Relaxed structures: AuBi on amorphous Al2O3

The learned potential PET-MAD made the oxide and the electrode by melting and quenching. DFT then relaxed the atoms toward forces of 0.1 eV/Å.

A periodic stack of oxide and electrode (Al58Au23Bi23O87), relaxed in r2SCAN:
191
Lattice="10.5 0 0 0 10.5 0 0 0 28.0718" pbc="T T T"
O 6.026 3.863 0.197
Al 2.705 6.205 0.159
O 8.873 4.858 0.3
Al 0.149 0.803 0.368
Al 5.609 2.151 0.446
O 6.313 6.341 0.376
O 2.752 4.496 0.532
O 3.836 1.736 0.618
O 1.553 10.166 0.775
Al 3.385 10.487 0.76
O 0.877 6.419 0.88
Al 2.545 2.903 0.98
Al 0.973 8.254 0.967
Al 7.242 4.982 1.076
Al 5.52 7.9 1.089
O 9.623 8.601 1.194
Al 9.995 5.593 1.461
O 3.919 6.972 1.458
O 4.779 9.73 1.578
O 9.996 1.464 1.868
O 6.073 1.731 2.091
O 8.683 6.48 2.292
O 7.897 10.069 2.476
O 0.071 4.432 2.641
O 6.471 7.954 2.555
O 1.778 8.143 2.603
Al 6.135 10.48 2.609
O 2.112 2.627 2.689
O 7.221 4.42 2.723
Al 8.325 8.296 2.651
Al 0.335 2.707 2.855
Al 3.127 6.919 3.078
Al 9.038 0.737 3.314
Al 6.46 2.983 3.482
O 2.507 5.341 3.656
Al 7.912 5.811 3.809
O 7.677 1.734 3.995
O 4.724 3.287 4.019
Al 0.909 8.703 4.008
Al 2.891 3.522 4.135
O 10.014 9.789 4.126
O 10.185 1.891 4.238
Al 0.66 5.29 4.243
O 5.728 9.888 4.212
Al 5.942 7.973 4.337
O 4.062 7.7 4.437
O 8.143 7.736 4.384
O 6.254 6.16 4.574
O 9.33 5.219 4.73
O 0.726 7.083 4.761
O 2.069 9.614 4.95
O 1.238 3.771 5.082
O 6.903 3.638 5.327
O 3.215 2.119 5.531
Al 7.758 2.057 5.802
Al 0.204 2.49 5.797
Al 4.892 2.836 5.833
Al 3.216 8.495 5.816
Al 2.554 0.551 5.943
Al 6.224 5.151 6.023
Al 5.736 10.229 5.951
Al 9.926 10.176 5.969
O 8.466 0.496 6.222
Al 8.049 7.762 6.171
O 6.449 8.569 6.196
O 5.995 1.46 6.252
O 0.806 0.874 6.397
O 4 10.002 6.428
O 9.21 3.123 6.53
Al 9.148 4.923 6.483
Al 0.605 7.224 6.606
O 9.704 8.477 6.618
O 4.861 4.353 6.721
O 7.702 6.016 6.744
O 2.196 7.761 6.975
O 10.478 5.748 7.178
Bi 3.077 1.959 9.314
Bi 1.908 4.721 9.895
Bi 1.031 10.206 9.947
Bi 8.961 4.463 10.072
Bi 5.286 5.127 10.1
Bi 6.481 2.364 10.188
Bi 2.883 7.745 10.356
Au 3.883 10.268 11.087
Au 7.454 6.33 11.51
Au 2.025 1.733 11.957
Au 10.018 0.058 12.208
Au 0.591 4.17 12.225
Bi 5.971 8.768 12.497
Bi 8.603 2.519 12.617
Au 4.305 6.238 12.574
Au 5.724 1.118 12.725
Bi 9.598 7.754 12.726
Bi 4.099 3.447 13.286
Bi 2.183 8.2 13.54
Au 9.358 4.726 14.291
Bi 6.592 5.655 14.327
Bi 8.387 10.07 14.55
Bi 1.249 1.169 14.66
Au 6.611 2.919 14.733
Bi 1.667 5.258 14.677
Au 4.762 7.845 14.958
Bi 4.63 0.222 15.287
Au 9.058 7.262 15.472
Au 9.262 2.257 15.853
Au 3.101 3.061 15.915
Au 0.26 9.345 16.226
Au 6.783 1.096 16.807
Au 6.659 8.183 16.915
Au 10.326 5.204 16.968
Au 3.894 6 16.983
Au 5.469 3.719 17.248
Au 7.537 5.48 17.286
Au 2.256 0.141 17.562
Au 0.841 2.616 17.633
Bi 4.025 8.54 18.092
Bi 9.203 7.89 18.304
Au 9.796 0.431 18.359
Bi 8.271 2.983 18.475
Bi 1.956 5.195 18.848
Bi 3.394 2.532 18.855
Bi 7.037 10.043 19.085
Al 10.119 0.884 20.753
O 3.284 8.6 20.872
O 0.146 2.488 21.095
O 6.305 7.008 21.119
O 0.383 9.732 21.189
O 1.671 5.333 21.358
O 5.815 3.595 21.529
Al 4.674 7.809 21.58
Al 5.826 5.29 21.8
O 9.413 7.291 21.837
Al 1.927 9.153 21.792
O 8.911 0.456 21.972
O 4.234 6.053 21.984
Al 0.396 6.291 22.047
Al 7.667 7.178 22.25
Al 9.432 9.273 22.324
Al 2.977 4.878 22.568
O 1.447 7.633 22.649
Al 0.386 3.151 22.668
O 6.626 0.962 22.771
O 5.06 9.053 22.804
Al 5.717 2.499 22.96
O 2.106 3.322 23.019
O 7.77 8.743 23.012
O 7.078 5.725 23.101
O 10.383 4.925 23.185
O 2.244 10.267 23.194
Al 8.312 1.491 23.435
O 4.306 1.341 23.725
O 4.421 3.902 23.671
Al 6.601 9.935 23.668
O 10.095 1.95 23.776
O 7.291 3.042 23.889
O 10.196 9.525 23.901
Al 3.98 10.016 23.883
Al 3.163 2.552 24.224
O 2.797 5.75 24.205
Al 2.104 7.323 24.232
Al 0.86 0.378 24.307
Al 7.226 4.668 24.52
O 7.928 0.409 24.889
Al 10.346 5.417 24.869
O 3.121 8.559 24.917
O 1.806 1.657 25.138
O 0.525 7.042 25.059
O 5.47 9.837 25.081
Al 4.036 4.928 25.214
O 8.675 5.168 25.43
Al 10.204 8.623 25.416
O 5.856 4.984 25.629
O 3.202 3.483 25.844
O 0.965 9.818 25.939
O 0.411 4.266 26.14
Al 1.602 2.944 26.339
Al 8.003 1.117 26.486
O 8.98 8.167 26.48
Al 2.497 9.098 26.46
O 8.566 2.654 26.794
Al 9.224 4.162 26.8
O 3.897 5.953 26.819
Al 5.596 9.99 26.796
O 3.846 9.966 27.195
O 6.314 1.065 27.269
Al 5.444 5.302 27.322
O 9.149 0.194 27.587
O 2.122 7.894 27.646
O 1.207 2.227 27.941
O 6.618 8.931 27.881
Al 8.502 9.024 27.865

A periodic stack of oxide and electrode (Al58Au23Bi23O87), relaxed in r2SCAN:
191
Lattice="10.5 0 0 0 10.5 0 0 0 27.9604" pbc="T T T"
O 1.53 4.872 0.016
O 5.06 2.392 0.127
O 4.395 5.33 0.092
O 0.127 7.391 0.333
O 6.426 10.405 0.297
O 7.232 4.036 0.353
Al 6.272 8.693 0.486
Al 5.541 4.062 0.573
O 0.846 1.678 0.794
O 7.974 8.199 0.924
Al 1.017 3.44 1.041
Al 2.925 5.283 1.137
Al 6.184 1.336 1.171
O 0.969 9.573 1.313
O 4.783 8.493 1.37
Al 8.332 3.601 1.613
O 7.846 1.835 1.85
O 2.626 3.659 1.851
O 10.082 3.957 1.941
O 2.084 6.555 2.029
Al 0.749 7.853 2.068
Al 1.253 0.582 2.187
O 5.176 4.12 2.345
O 5.179 1.491 2.648
O 6.504 6.974 2.711
O 9.704 6.993 2.746
Al 8.104 7.776 2.731
O 2.763 1.05 2.936
Al 3.81 2.834 2.9
O 7.977 4.759 2.887
Al 8.548 0.7 3.037
Al 4.966 7.854 2.958
O 10.329 0.675 3.204
Al 6.298 5.254 3.164
O 7.975 9.518 3.288
Al 9.74 5.263 3.44
Al 4.263 0.331 3.614
O 4.124 6.487 3.653
O 1.423 8.184 3.826
Al 2.335 6.55 3.861
O 4.83 9.231 4.097
O 0.895 5.447 4.215
O 3.324 3.393 4.567
O 8.403 1.312 4.672
O 6.154 5.241 4.871
O 8.01 7.459 4.874
Al 10.341 0.82 5.011
Al 8.07 9.182 5.101
O 4.311 1.065 5.194
O 0.368 2.485 5.216
O 9.081 4.887 5.183
Al 0.749 8.8 5.392
O 9.694 9.692 5.469
Al 4.574 5.978 5.62
O 2.773 6.197 5.644
O 1.47 10.466 5.595
Al 1.874 3.249 5.727
Al 7.62 5.908 5.662
Al 4.407 2.763 5.965
Al 1.071 5.941 6.013
Al 5.22 9.121 5.983
O 6.849 10.091 6.05
Al 7.474 1.422 6.184
Al 9.726 3.549 6.186
O 5.405 7.419 6.184
Al 2.997 0.484 6.332
O 0.492 7.48 6.463
O 6.103 2.488 6.554
O 0.817 4.354 6.734
O 4.596 4.458 6.717
O 2.837 2.209 6.817
O 8.743 2.366 6.994
O 3.899 9.676 6.96
O 7.391 5.274 7.268
Al 6.164 4.069 7.501
Bi 3.907 7.813 9.341
Bi 0.698 8.074 9.45
Bi 7.282 6.447 9.688
Bi 5.229 0.848 9.918
Au 5.871 3.73 9.943
Bi 8.022 9.604 9.984
Bi 1.032 1.7 10.196
Bi 3.101 4.275 10.199
Bi 8.403 2.558 10.313
Au 2.797 10.111 10.327
Bi 10.384 5.164 10.452
Au 5.14 6.443 11.549
Au 2.318 6.701 11.685
Au 9.093 7.49 11.703
Au 3.315 1.966 12.031
Au 0.888 9.017 12.165
Au 6.731 0.391 12.325
Au 9.792 0.77 12.307
Au 8.036 2.779 13.147
Au 3.693 4.608 13.109
Bi 7.14 5.424 13.29
Bi 5.3 8.658 13.409
Bi 0.844 3.661 13.689
Bi 1.926 0.382 14.006
Au 9.597 6.617 14.231
Bi 5.138 1.952 14.301
Bi 8.466 9.301 14.262
Bi 1.896 7.36 14.45
Au 10.145 1.39 15.247
Au 5.384 4.595 15.391
Au 9.174 4.271 15.517
Au 6.605 7.207 15.494
Au 2.559 4.759 15.688
Au 7.549 2.103 15.848
Au 3.688 9.175 15.761
Au 10.348 7.919 16.566
Au 6.166 10.362 16.576
Au 3.716 1.368 16.759
Bi 8.945 10.287 17.388
Bi 7.263 5.256 17.515
Bi 1.133 2.022 17.572
Bi 0.522 5.202 17.622
Au 3.052 6.694 17.828
Bi 1.832 9.247 17.945
Bi 4.24 4.08 17.961
Bi 5.611 8.003 18.038
O 3.783 7.645 20.975
O 9.422 2.934 21.123
O 2.198 4.945 21.12
O 5.628 10.198 21.095
Al 2.509 6.587 21.415
O 0.85 7.467 21.487
O 6.5 2.736 21.694
Al 4.458 9.073 21.689
O 1.388 2.132 21.766
Al 8.091 3.689 21.769
O 8.242 5.571 21.781
O 2.874 10.024 21.789
Al 6.557 0.853 21.959
Al 1.322 9.151 22.027
O 0.091 10.393 21.967
Al 10.159 1.716 22.101
Al 9.602 6.834 22.06
O 3.752 2.614 22.18
Al 2.202 3.634 22.165
O 8.274 0.763 22.302
O 8.684 8.242 22.291
Al 2.703 1.146 22.42
Al 5.199 3.476 22.641
O 5.365 5.272 22.706
Al 9.094 9.809 22.784
Al 7.09 5.571 23.177
O 2.824 6.566 23.253
O 4.88 8.5 23.393
O 5.825 0.628 23.587
O 7.78 3.942 23.585
O 10.217 6.296 23.638
Al 4.59 6.702 23.75
O 1.284 8.766 23.776
O 10.249 2.401 23.856
O 2.204 3.783 23.997
O 2.1 0.862 24.071
Al 1.343 7.036 24.074
O 6.611 6.689 24.391
O 5.145 3.239 24.456
O 9.575 10.066 24.489
Al 8.869 3.074 24.748
Al 5.276 9.703 24.789
Al 6.036 1.764 24.915
Al 1.398 2.328 24.902
Al 0.871 10.179 24.875
Al 3.623 4.033 25.104
O 4.181 5.751 25.344
O 7.785 1.719 25.407
Al 9.786 5.951 25.363
O 7.038 9.385 25.41
O 0.972 6.435 25.702
Al 7.159 7.637 25.73
Al 8.443 0.02 25.776
O 4.959 0.753 25.849
O 9.42 4.345 25.766
O 4.254 8.639 25.892
O 0.59 1.213 26.043
O 2.938 2.792 26.171
O 8.827 7.272 26.185
O 1.312 9.31 26.378
Al 4.444 6.775 26.839
Al 3.886 1.52 27.017
Al 2.952 9.09 26.996
O 6.11 7.39 27.129
O 9.387 10.004 27.221
Al 1.315 6.525 27.39
Al 0.786 0.209 27.541
O 2.869 7.345 27.504
O 2.898 0.235 27.658
Al 9.262 8.281 27.688

A periodic stack of oxide and electrode (Al58Au23Bi23O87), relaxed in r2SCAN:
191
Lattice="10.5 0 0 0 10.5 0 0 0 28.6878" pbc="T T T"
Al 3.799 1.648 0.215
O 4.705 3.18 0.195
Al 9.356 5.703 0.405
Al 2.147 5.879 0.441
O 5.75 7.899 0.378
O 5.157 0.328 0.496
Al 4.506 9.193 0.613
Al 6.346 3.578 0.742
O 8.766 3.997 0.677
Al 9.874 9.992 0.7
Al 6.867 0.384 0.917
O 7.245 2.081 0.935
O 0.489 5.453 0.939
O 9.935 1.217 0.965
O 8.257 6.83 0.967
O 1.246 9.928 0.982
O 2.319 7.499 1.147
Al 1.307 1.208 1.485
Al 6.674 6.811 1.544
O 5.878 5.162 1.603
Al 8.991 2.505 1.736
O 3.119 1.681 2.024
O 2.656 4.922 1.984
O 9.515 9.12 2.174
O 4.042 9.288 2.314
O 0.417 2.902 2.433
Al 0.95 4.603 2.49
Al 4.314 5.094 2.579
O 6.852 10.093 2.561
Al 2.965 7.933 2.732
O 4.272 6.766 3.159
O 6.952 7.521 3.174
Al 8.089 8.933 3.217
O 0.91 0.504 3.268
O 8.219 2.4 3.276
Al 0.28 9.37 3.425
Al 3.773 2.356 3.535
Al 5.231 10.049 3.469
O 5.199 1.279 3.836
O 4.635 3.895 3.777
O 1.626 8.252 3.838
O 0.202 5.147 3.91
Al 0.74 2.067 4.016
Al 6.958 1.79 4.302
Al 5.556 7.326 4.317
O 2.28 2.861 4.472
O 9.35 8.969 4.521
O 5.144 8.914 4.74
O 7.604 0.489 5.255
O 5.937 5.957 5.316
O 10.326 1.714 5.43
O 2.438 6.036 5.442
O 6.652 3.047 5.497
Al 10.345 5.377 5.574
Al 1.698 7.592 5.592
Al 2.47 4.307 5.729
Al 5.383 4.275 5.782
O 8.702 4.984 6.087
O 0.029 7.08 6.063
Al 8.97 0.799 6.201
Al 9.293 8.359 6.199
O 3.908 3.853 6.499
O 0.817 4.117 6.495
Al 7.29 6.074 6.514
O 1.874 9.039 6.516
O 7.804 7.67 6.641
Al 7.804 3.57 6.727
Al 0.221 2.538 6.992
O 9.756 9.899 7.016
O 8.907 2.329 7.302
O 6.575 4.679 7.364
Al 1.014 10.136 7.505
O 1.155 1.339 7.766
Bi 4.417 7.944 9.029
Bi 3.38 5.041 9.709
Bi 3.121 1.934 10.103
Bi 1.883 9.487 10.237
Bi 7.345 5.013 10.279
Bi 0.101 5.752 10.293
Au 6.282 7.532 10.986
Au 4.564 9.752 11.289
Au 5.21 3.468 11.374
Au 2.624 7.042 11.457
Bi 6.904 1.035 11.855
Au 8.783 7.147 12.121
Au 1.308 1.866 12.19
Bi 9.531 3.564 12.334
Bi 9.686 9.867 12.589
Au 6.514 5.599 13.014
Au 4.214 1.388 13.059
Au 0.602 5.972 13.163
Au 2.132 9.454 13.152
Bi 2.903 4.227 13.29
Bi 6.172 8.803 13.688
Au 4.109 6.826 13.789
Au 8.31 1.292 14.302
Bi 6.335 3.276 14.621
Au 8.829 5.136 14.792
Bi 0.718 1.15 15.028
Bi 9.285 8.143 15.096
Au 1.804 7.472 15.209
Bi 3.745 10.146 15.324
Au 3.37 2.568 15.672
Bi 1.119 4.704 15.96
Au 9.193 2.946 16.481
Bi 4.864 6.31 16.483
Au 6.855 8.574 16.557
Au 0.746 9.302 17.044
Au 8.488 0.294 17.137
Au 5.518 3.582 17.367
Bi 7.784 5.38 17.438
Au 0.436 1.421 17.968
Au 4.325 8.839 18.029
Bi 2.107 7.102 18.158
Bi 2.766 2.993 18.535
Au 4.775 1.107 18.705
Bi 7.516 2.326 18.957
Bi 6.811 9.707 19.148
Bi 2.223 10.332 19.454
O 9.309 5.804 20.294
Al 9.905 7.118 21.276
O 0.56 8.4 21.298
Al 9.921 4.582 21.35
O 0.334 3.054 21.546
O 3.491 3.993 21.686
O 8.785 0.714 22.111
O 8.519 7.96 22.124
Al 2.124 2.976 22.165
O 0.426 5.795 22.17
O 6.312 5.965 22.208
O 2.249 1.265 22.348
O 8.578 3.859 22.38
Al 4.726 5.004 22.422
Al 9.489 2.226 22.478
Al 1.236 8.772 22.819
Al 8.849 9.638 22.803
O 3.573 6.247 23.007
Al 7.052 7.449 23.143
O 2.896 9.309 23.074
Al 7.304 4.812 23.154
Al 1.848 5.709 23.211
Al 3.297 0.586 23.53
O 5.806 3.935 23.546
O 1.736 3.963 23.683
O 10.452 9.649 23.67
O 5.455 8.026 23.775
Al 3.668 7.852 23.867
O 1.529 7.339 23.952
O 7.531 9.285 23.953
O 3.735 2.244 24.227
O 9.747 2.252 24.246
O 7.835 6.148 24.296
Al 5.981 9.458 24.735
O 4.503 10.409 24.672
Al 5.376 2.695 24.795
O 6.837 1.796 25.145
Al 2.869 3.688 25.126
O 10.342 5.304 25.241
Al 0.026 3.518 25.292
Al 8.526 1.582 25.447
Al 0.069 9.605 25.423
O 2.531 5.523 25.479
Al 1.03 6.646 25.634
O 3.443 8.095 25.632
O 10.138 7.844 25.672
Al 8.884 6.496 25.773
O 1.527 2.859 26.017
O 4.482 3.717 25.986
O 1.519 10.391 26.036
O 9.084 10.453 26.026
Al 3.886 9.79 26.387
O 9.172 2.901 26.495
O 5.686 9.225 26.509
Al 3.399 6.597 26.673
O 7.792 7.723 26.707
O 5.199 6.299 26.799
Al 1.996 1.38 26.891
O 3.719 0.995 27.068
Al 8.683 9.147 27.244
O 9.045 5.544 27.342
Al 6.129 7.684 27.27
O 1.659 7.047 27.38
Al 4.887 4.517 27.489
Al 8.365 3.947 27.595
O 6.658 4.169 27.756
O 10.286 8.925 28.003
O 3.33 9.059 28.012
O 3.398 5.356 28.058
Al 1.607 8.606 28.486
O 1.951 1.815 28.586
O 8.059 9.993 28.663
